Relaxed crystal structures

Cu4SiP8 (I41/a), relaxed in HSE06:
{"group": "I4_1/a", "origin": 2, "cell": {"a": 12.211, "c": 5.734}, "sites": [["Cu", "16f", 0.0118, 0.0486, 0.6919], ["Si", "4a", 0, 0.25, 0.125], ["P", "16f", 0.0876, 0.1347, 0.3675], ["P", "16f", 0.155, 0.4769, 0.1013]]}

Cs2SiP2 (Ibam), relaxed in HSE06:
{"group": "Ibam", "cell": {"a": 7.604, "b": 14.282, "c": 6.193}, "sites": [["Cs", "8j", 0.1715, 0.3534, 0], ["Si", "4a", 0, 0, 0.25], ["P", "8j", 0.1485, 0.0865, 0]]}

SiP (C2/m), relaxed in HSE06:
{"group": "C2/m", "cell": {"a": 20.453, "b": 3.517, "c": 10.153, "beta": 129.05}, "sites": [["Si", "4i", 0.9328, 0, 0.9629], ["Si", "4i", 0.3622, 0, 0.1342], ["Si", "4i", 0.2664, 0, 0.8376], ["P", "4i", 0.949, 0, 0.2075], ["P", "4i", 0.359, 0, 0.7865], ["P", "4i", 0.3223, 0, 0.297]]}

SiP (P63/mmc), relaxed in HSE06:
{"group": "P6_3/mmc", "cell": {"a": 3.515, "c": 16.966}, "sites": [["Si", "4f", "1/3", "2/3", 0.1804], ["P", "4f", "1/3", "2/3", 0.6216]]}

SiP2 (Pnma), relaxed in HSE06:
{"group": "Pnma", "cell": {"a": 10.304, "b": 3.436, "c": 15.151}, "sites": [["Si", "4c", 0.6595, 0.25, 0.2682], ["Si", "4c", 0.8757, 0.75, 0.165], ["P", "4c", 0.7911, 0.75, 0.3022], ["P", "4c", 0.0032, 0.25, 0.1272], ["P", "4c", 0.5951, 0.25, 0.1219], ["P", "4c", 0.7101, 0.75, 0.0668]]}

Si3AsP2 (C2/m), relaxed in HSE06:
{"group": "C2/m", "cell": {"a": 20.698, "b": 3.567, "c": 10.164, "beta": 129.28}, "sites": [["Si", "4i", 0.9334, 0, 0.9625], ["Si", "4i", 0.364, 0, 0.1352], ["Si", "4i", 0.2689, 0, 0.8384], ["P", "4i", 0.949, 0, 0.2064], ["P", "4i", 0.3606, 0, 0.7879], ["As", "4i", 0.3257, 0, 0.3113]]}

SiP (Cmc21), relaxed in HSE06:
{"group": "Cmc2_1", "cell": {"a": 3.517, "b": 20.469, "c": 15.513}, "sites": [["Si", "4a", 0, 0.0605, 0], ["Si", "4a", 0, 0.1718, 0.0374], ["Si", "4a", 0, 0.2011, 0.6012], ["Si", "4a", 0, 0.2041, 0.4504], ["Si", "4a", 0, 0.4333, 0.9362], ["Si", "4a", 0, 0.4363, 0.087], ["P", "4a", 0, -0.0002, 0.6244], ["P", "4a", 0, 0.1132, 0.3678], ["P", "4a", 0, 0.232, 0.913], ["P", "4a", 0, 0.3097, 0.6271], ["P", "4a", 0, 0.3455, 0.1696], ["P", "4a", 0, 0.4581, 0.4103]]}

Na2SiP2 (Ibam), relaxed in HSE06:
{"group": "Ibam", "cell": {"a": 6.462, "b": 11.29, "c": 6.012}, "sites": [["Na", "8j", 0.1425, 0.3568, 0], ["Si", "4a", 0, 0, 0.25], ["P", "8j", 0.1878, 0.1033, 0]]}
